Monoclinic Ca4Ni4Cd from first principles

Ca4Ni4Cd was modelled from Ca4Ni4Ga (C2/m; itself a constructed crystal) by replacing Ga by Cd.

How was it computed?
r2SCAN: meta-GGA DFT, gave the structure
HSE06: hybrid DFT, relaxed for itself
PBEsol: plane-wave DFT, relaxed for itself

Computing times, on virtual CPUs of a shared AMD EPYC server
Method | k-points | One run
r2SCAN | 8×8×4 | 2.3 min on 1 CPU
PBEsol | 8×8×4 | 71 s on 1 CPU
r2SCAN+rVV10 | 8×8×4 | 72 s on 1 CPU
HISS | 8×8×4 | 82 s on 8 CPUs
HSE06 | 8×8×4 | 87 s on 8 CPUs
PBEsol+DMFT (w2dynamics) | 8×8×4 | not given
One run is the wall time to compute the 9-atom cell from scratch, at fixed geometry with those k-points, plus any analysis of its bands, orbitals and charges, which differs between methods. DMFT's k-points and times are for primitive cells, which can have fewer atoms, and one run covers its bands and all the iterations of its loop.

The properties listed below are for a state with no moment on Ni. HSE06 tends to make a metal's bands too wide and its moments too large, so a GGA is often nearer to measurement. The density of states is a broadened average over interpolated bands, and can be 20% or more from the value at the Fermi level itself.

What does the calculation predict?
Formation energy (eV/atom): r2SCAN gives −0.129, HSE06 gives −0.119, PBEsol gives −0.155
Volume per atom (Å³): r2SCAN gives 21.02, HSE06 gives 21.33, PBEsol gives 20.40
Density of states at E_F (states/eV per atom): r2SCAN gives 0.51, HSE06 gives 0.36, PBEsol gives 0.52
Highest phonon at Γ (cm⁻¹): PBEsol gives 264

It has no band gap in r2SCAN, and the states at the Fermi level are mainly Ni d and Ca s. It has none in HISS or HSE06 either. Dynamical mean-field theory (PBEsol+DMFT in w2dynamics; U = 8.5 eV and J = 0.93 eV on Ni d) describes the paramagnet at 600 K. Such results depend on U and J. The paramagnet is a Fermi liquid. It has a mass enhancement of 1.2 and no large unscreened d moment.

What is known of its stability?
At 0 K, PBEsol finds no imaginary vibration at the zone centre.

Where are the atoms?
The crystal is monoclinic (C2/m). Its primitive cell in JSON:
{"lattice_angstrom": [[5.1515, -2.1467, -0.074], [5.1515, 2.1467, -0.074], [-2.834, 0.0, 8.5925]], "species": ["Ca", "Ca", "Ca", "Ca", "Ni", "Ni", "Ni", "Ni", "Cd"], "fractional": [[0.1099, 0.1099, 0.3874], [0.8901, 0.8901, 0.6126], [0.2408, 0.2408, 0.8358], [0.7592, 0.7592, 0.1642], [0.4199, 0.4199, 0.3787], [0.5801, 0.5801, 0.6213], [0.4631, 0.4631, 0.145], [0.5369, 0.5369, 0.855], [0.0, 0.0, 0.0]]}